Relaxed crystal structures

RbBe2F5 (C2), relaxed in r2SCAN:
{"group": "C2", "cell": {"a": 8.185, "b": 4.473, "c": 6.157, "beta": 94.76}, "sites": [["Rb", "2a", 0, 0, 0], ["Be", "4c", 0.1657, 0.584, 0.5885], ["F", "2b", 0, 0.7379, 0.5], ["F", "4c", 0.1622, 0.4804, 0.8179], ["F", "4c", 0.1967, 0.3267, 0.4247]]}

RbBrF4 (I4/mcm), relaxed in r2SCAN:
{"group": "I4/mcm", "cell": {"a": 6.397, "c": 11.485}, "sites": [["Rb", "4a", 0, 0, 0.25], ["Br", "4d", 0, 0.5, 0], ["F", "16l", 0.1497, 0.6497, 0.1178]]}

RbClF4 (I4/mcm), relaxed in r2SCAN:
{"group": "I4/mcm", "cell": {"a": 6.345, "c": 11.147}, "sites": [["Rb", "4a", 0, 0, 0.25], ["Cl", "4d", 0, 0.5, 0], ["F", "16l", 0.1434, 0.6434, 0.115]]}

RbXeF5 (Cmcm), relaxed in r2SCAN:
{"group": "Cmcm", "cell": {"a": 6.987, "b": 11.25, "c": 6.952}, "sites": [["Rb", "4a", 0, 0, 0], ["Xe", "4c", 0, 0.3786, 0.25], ["F", "4c", 0, 0.1984, 0.25], ["F", "8g", 0.2788, 0.326, 0.25], ["F", "8g", 0.1711, 0.5272, 0.25]]}

RbXeF5 (Cm), relaxed in r2SCAN:
{"group": "Cm", "cell": {"a": 11.687, "b": 7.257, "c": 4.67, "beta": 138.97}, "sites": [["Rb", "2a", 0, 0, 0], ["Xe", "2a", 0.4789, 0, 0.5357], ["F", "2a", 0.6418, 0, 0.5012], ["F", "4b", 0.5339, 0.2688, 0.5453], ["F", "4b", 0.3398, 0.1642, 0.5472]]}

RbTeF5 (Ima2), relaxed in r2SCAN:
{"group": "Ima2", "cell": {"a": 12.007, "b": 6.515, "c": 6.952}, "sites": [["Rb", "4a", 0, 0, 0.959], ["Te", "4b", 0.25, 0.4717, 1.1013], ["F", "4b", 0.25, 0.5033, 0.3723], ["F", "8c", 0.132, 0.6808, 0.1322], ["F", "8c", 0.1348, 0.2316, 0.677]]}

RbBrF4 (Amm2), relaxed in r2SCAN:
{"group": "Amm2", "cell": {"a": 6.108, "b": 6.353, "c": 6.608}, "sites": [["Rb", "2a", 0, 0, 0], ["Br", "2b", 0.5, 0, 0.3087], ["F", "8f", 0.2761, 0.2102, 0.3047]]}

RbPoF5 (Ima2), relaxed in r2SCAN:
{"group": "Ima2", "cell": {"a": 12.388, "b": 7.014, "c": 5.53}, "sites": [["Rb", "4a", 0, 0, 0.959], ["Po", "4b", 0.25, 0.4471, 0.0025], ["F", "4b", 0.25, 0.5567, 0.3405], ["F", "8c", 0.1122, 0.6176, -0.0318], ["F", "8c", 0.1445, 0.2507, 0.6925]]}

RbTeF5 (Cmcm), relaxed in r2SCAN:
{"group": "Cmcm", "cell": {"a": 6.753, "b": 6.869, "c": 11.783}, "sites": [["Rb", "4a", 0, 0, 0], ["Te", "4c", 0, 0.6271, 0.25], ["F", "4c", 0, 0.9031, 0.25], ["F", "16h", 0.1999, 0.6811, 0.1313]]}

RbXeF5 (Cmc21), relaxed in r2SCAN:
{"group": "Cmc2_1", "cell": {"a": 6.781, "b": 13.36, "c": 6.598}, "sites": [["Rb", "4a", 0, 0.6364, 0], ["Xe", "4a", 0, 0.0724, 0.6925], ["F", "4a", 0, 0.9198, 0.6702], ["F", "8b", 0.286, 1.0249, 0.6899], ["F", "8b", 0.1775, 0.1953, 0.7111]]}

RbPF6 (Fm-3m), relaxed in r2SCAN:
{"group": "Fm-3m", "cell": {"a": 8.836}, "sites": [["Rb", "4b", 0.5, 0.5, 0.5], ["P", "4a", 0, 0, 0], ["F", "24e", 0.1829, 0, 0]]}
